Relaxed structures from a DFT study of ring-C5 adsorbed on Ir(111)

They can include metastable forms and reference structures, such as a clean host or a free molecule. Learned potentials proposed many of the starting structures, and made any amorphous part.

A slab (C5Ir96), relaxed in rev-vdW-DF2 with the first 64 atoms held:
101
Lattice="10.9144 0 0 -5.4572 9.4522 0 0 0 27.5" pbc="T T F"
Ir 1.364 0.788 6
Ir 4.093 0.788 6
Ir 6.822 0.788 6
Ir 9.55 0.788 6
Ir 0 3.151 6
Ir 2.729 3.151 6
Ir 5.457 3.151 6
Ir 8.186 3.151 6
Ir -1.364 5.514 6
Ir 1.364 5.514 6
Ir 4.093 5.514 6
Ir 6.822 5.514 6
Ir -2.729 7.877 6
Ir 0 7.877 6
Ir 2.729 7.877 6
Ir 5.457 7.877 6
Ir 0 0 8.228
Ir 2.729 0 8.228
Ir 5.457 0 8.228
Ir 8.186 0 8.228
Ir -1.364 2.363 8.228
Ir 1.364 2.363 8.228
Ir 4.093 2.363 8.228
Ir 6.822 2.363 8.228
Ir -2.729 4.726 8.228
Ir 0 4.726 8.228
Ir 2.729 4.726 8.228
Ir 5.457 4.726 8.228
Ir -4.093 7.089 8.228
Ir -1.364 7.089 8.228
Ir 1.364 7.089 8.228
Ir 4.093 7.089 8.228
Ir 0 1.575 10.456
Ir 2.729 1.575 10.456
Ir 5.457 1.575 10.456
Ir 8.186 1.575 10.456
Ir -1.364 3.938 10.456
Ir 1.364 3.938 10.456
Ir 4.093 3.938 10.456
Ir 6.822 3.938 10.456
Ir -2.729 6.301 10.456
Ir 0 6.301 10.456
Ir 2.729 6.301 10.456
Ir 5.457 6.301 10.456
Ir -4.093 8.665 10.456
Ir -1.364 8.665 10.456
Ir 1.364 8.665 10.456
Ir 4.093 8.665 10.456
Ir 1.364 0.788 12.684
Ir 4.093 0.788 12.684
Ir 6.822 0.788 12.684
Ir 9.55 0.788 12.684
Ir 0 3.151 12.684
Ir 2.729 3.151 12.684
Ir 5.457 3.151 12.684
Ir 8.186 3.151 12.684
Ir -1.364 5.514 12.684
Ir 1.364 5.514 12.684
Ir 4.093 5.514 12.684
Ir 6.822 5.514 12.684
Ir -2.729 7.877 12.684
Ir 0 7.877 12.684
Ir 2.729 7.877 12.684
Ir 5.457 7.877 12.684
Ir 2.724 0.036 14.945
Ir 5.454 0.004 14.914
Ir 4.096 2.344 14.874
Ir 1.363 2.365 14.91
Ir 6.818 2.353 14.913
Ir 9.537 2.357 14.897
Ir -0.004 4.727 14.887
Ir 2.734 4.721 14.877
Ir 5.481 4.743 14.853
Ir 8.172 4.736 14.893
Ir -1.377 7.106 14.894
Ir 1.371 7.079 14.913
Ir 4.073 7.07 14.941
Ir 6.802 7.091 14.926
Ir 2.72 9.438 14.908
Ir 5.449 9.445 14.894
Ir 4.213 3.92 16.971
Ir 8.207 1.533 17.09
Ir -0.03 1.551 17.087
Ir -1.365 3.946 17.071
Ir 1.238 3.941 17.059
Ir -2.726 6.314 17.077
Ir -0.041 6.311 17.074
Ir 1.369 8.62 17.099
Ir -4.084 8.683 17.091
Ir -1.37 8.656 17.09
Ir 4.079 8.671 17.094
Ir 5.483 1.479 17.219
Ir 2.645 1.644 17.235
Ir 6.972 3.901 17.178
Ir 5.456 6.396 17.222
Ir 2.645 6.215 17.25
C 4.783 2.735 18.7
C 3.339 3.135 18.71
C 5.632 3.928 18.688
C 3.357 4.731 18.703
C 4.792 5.132 18.698

A slab (C5Ir96), relaxed in rev-vdW-DF2 with the first 64 atoms held:
101
Lattice="10.9144 0 0 -5.4572 9.4522 0 0 0 27.5" pbc="T T F"
Ir 1.364 0.788 6
Ir 4.093 0.788 6
Ir 6.822 0.788 6
Ir 9.55 0.788 6
Ir 0 3.151 6
Ir 2.729 3.151 6
Ir 5.457 3.151 6
Ir 8.186 3.151 6
Ir -1.364 5.514 6
Ir 1.364 5.514 6
Ir 4.093 5.514 6
Ir 6.822 5.514 6
Ir -2.729 7.877 6
Ir 0 7.877 6
Ir 2.729 7.877 6
Ir 5.457 7.877 6
Ir 0 0 8.228
Ir 2.729 0 8.228
Ir 5.457 0 8.228
Ir 8.186 0 8.228
Ir -1.364 2.363 8.228
Ir 1.364 2.363 8.228
Ir 4.093 2.363 8.228
Ir 6.822 2.363 8.228
Ir -2.729 4.726 8.228
Ir 0 4.726 8.228
Ir 2.729 4.726 8.228
Ir 5.457 4.726 8.228
Ir -4.093 7.089 8.228
Ir -1.364 7.089 8.228
Ir 1.364 7.089 8.228
Ir 4.093 7.089 8.228
Ir 0 1.575 10.456
Ir 2.729 1.575 10.456
Ir 5.457 1.575 10.456
Ir 8.186 1.575 10.456
Ir -1.364 3.938 10.456
Ir 1.364 3.938 10.456
Ir 4.093 3.938 10.456
Ir 6.822 3.938 10.456
Ir -2.729 6.301 10.456
Ir 0 6.301 10.456
Ir 2.729 6.301 10.456
Ir 5.457 6.301 10.456
Ir -4.093 8.665 10.456
Ir -1.364 8.665 10.456
Ir 1.364 8.665 10.456
Ir 4.093 8.665 10.456
Ir 1.364 0.788 12.684
Ir 4.093 0.788 12.684
Ir 6.822 0.788 12.684
Ir 9.55 0.788 12.684
Ir 0 3.151 12.684
Ir 2.729 3.151 12.684
Ir 5.457 3.151 12.684
Ir 8.186 3.151 12.684
Ir -1.364 5.514 12.684
Ir 1.364 5.514 12.684
Ir 4.093 5.514 12.684
Ir 6.822 5.514 12.684
Ir -2.729 7.877 12.684
Ir 0 7.877 12.684
Ir 2.729 7.877 12.684
Ir 5.457 7.877 12.684
Ir 2.736 0.001 14.884
Ir 6.797 2.338 14.943
Ir 9.555 2.343 14.923
Ir 1.339 2.373 14.851
Ir 4.108 2.368 14.874
Ir -0.004 4.705 14.894
Ir 2.74 4.713 14.922
Ir 5.459 4.716 14.918
Ir 8.179 4.705 14.897
Ir -4.087 7.101 14.917
Ir -1.361 7.083 14.89
Ir 1.378 7.075 14.898
Ir 4.111 7.084 14.905
Ir -5.427 9.445 14.942
Ir 0.009 9.445 14.905
Ir 2.742 9.444 14.897
Ir 2.687 1.667 16.973
Ir 8.172 1.551 17.1
Ir -1.373 3.922 17.082
Ir 6.841 3.925 17.09
Ir -2.706 6.254 17.077
Ir 0.005 6.284 17.073
Ir 2.769 6.315 17.087
Ir 5.495 6.316 17.09
Ir -1.277 8.546 17.063
Ir 1.416 8.624 17.086
Ir 4.107 8.635 17.1
Ir -0.079 1.522 17.218
Ir 5.46 1.456 17.235
Ir 4.182 3.978 17.231
Ir 1.312 4.057 17.18
Ir -3.957 8.62 17.256
C 2.41 0.52 18.702
C 3.806 1.295 18.708
C 1.35 1.566 18.698
C 3.436 2.747 18.702
C 1.978 2.894 18.69

A slab (C5Ir96), relaxed in rev-vdW-DF2 with the first 64 atoms held:
101
Lattice="10.9144 0 0 -5.4572 9.4522 0 0 0 27.5" pbc="T T F"
Ir 1.364 0.788 6
Ir 4.093 0.788 6
Ir 6.822 0.788 6
Ir 9.55 0.788 6
Ir 0 3.151 6
Ir 2.729 3.151 6
Ir 5.457 3.151 6
Ir 8.186 3.151 6
Ir -1.364 5.514 6
Ir 1.364 5.514 6
Ir 4.093 5.514 6
Ir 6.822 5.514 6
Ir -2.729 7.877 6
Ir 0 7.877 6
Ir 2.729 7.877 6
Ir 5.457 7.877 6
Ir 0 0 8.228
Ir 2.729 0 8.228
Ir 5.457 0 8.228
Ir 8.186 0 8.228
Ir -1.364 2.363 8.228
Ir 1.364 2.363 8.228
Ir 4.093 2.363 8.228
Ir 6.822 2.363 8.228
Ir -2.729 4.726 8.228
Ir 0 4.726 8.228
Ir 2.729 4.726 8.228
Ir 5.457 4.726 8.228
Ir -4.093 7.089 8.228
Ir -1.364 7.089 8.228
Ir 1.364 7.089 8.228
Ir 4.093 7.089 8.228
Ir 0 1.575 10.456
Ir 2.729 1.575 10.456
Ir 5.457 1.575 10.456
Ir 8.186 1.575 10.456
Ir -1.364 3.938 10.456
Ir 1.364 3.938 10.456
Ir 4.093 3.938 10.456
Ir 6.822 3.938 10.456
Ir -2.729 6.301 10.456
Ir 0 6.301 10.456
Ir 2.729 6.301 10.456
Ir 5.457 6.301 10.456
Ir -4.093 8.665 10.456
Ir -1.364 8.665 10.456
Ir 1.364 8.665 10.456
Ir 4.093 8.665 10.456
Ir 1.364 0.788 12.684
Ir 4.093 0.788 12.684
Ir 6.822 0.788 12.684
Ir 9.55 0.788 12.684
Ir 0 3.151 12.684
Ir 2.729 3.151 12.684
Ir 5.457 3.151 12.684
Ir 8.186 3.151 12.684
Ir -1.364 5.514 12.684
Ir 1.364 5.514 12.684
Ir 4.093 5.514 12.684
Ir 6.822 5.514 12.684
Ir -2.729 7.877 12.684
Ir 0 7.877 12.684
Ir 2.729 7.877 12.684
Ir 5.457 7.877 12.684
Ir -1.347 2.377 14.894
Ir 1.343 2.38 14.851
Ir 4.097 2.356 14.883
Ir 6.828 2.363 14.89
Ir -2.713 4.742 14.897
Ir 0.02 4.732 14.923
Ir 2.75 4.704 14.942
Ir 5.451 4.715 14.917
Ir -4.083 7.093 14.918
Ir -1.354 7.123 14.944
Ir 1.378 7.082 14.897
Ir 4.106 7.076 14.905
Ir -5.44 9.449 14.922
Ir -2.724 9.437 14.874
Ir 0.011 9.448 14.905
Ir 2.748 9.447 14.898
Ir 2.63 1.565 16.973
Ir 5.603 1.56 17.064
Ir 8.204 1.58 17.072
Ir 6.875 3.943 17.077
Ir -1.354 3.954 17.082
Ir -2.706 6.291 17.09
Ir 0.016 6.326 17.1
Ir 2.762 6.305 17.1
Ir 5.464 6.261 17.09
Ir 1.426 8.64 17.086
Ir 4.102 8.623 17.087
Ir -0.128 1.561 17.18
Ir 1.373 4.033 17.218
Ir -4.082 8.568 17.231
Ir -1.259 8.722 17.237
Ir 4.202 3.843 17.255
C 2.069 0.378 18.702
C 3.512 0.783 18.709
C 1.213 1.566 18.689
C 3.487 2.379 18.701
C 2.05 2.774 18.698
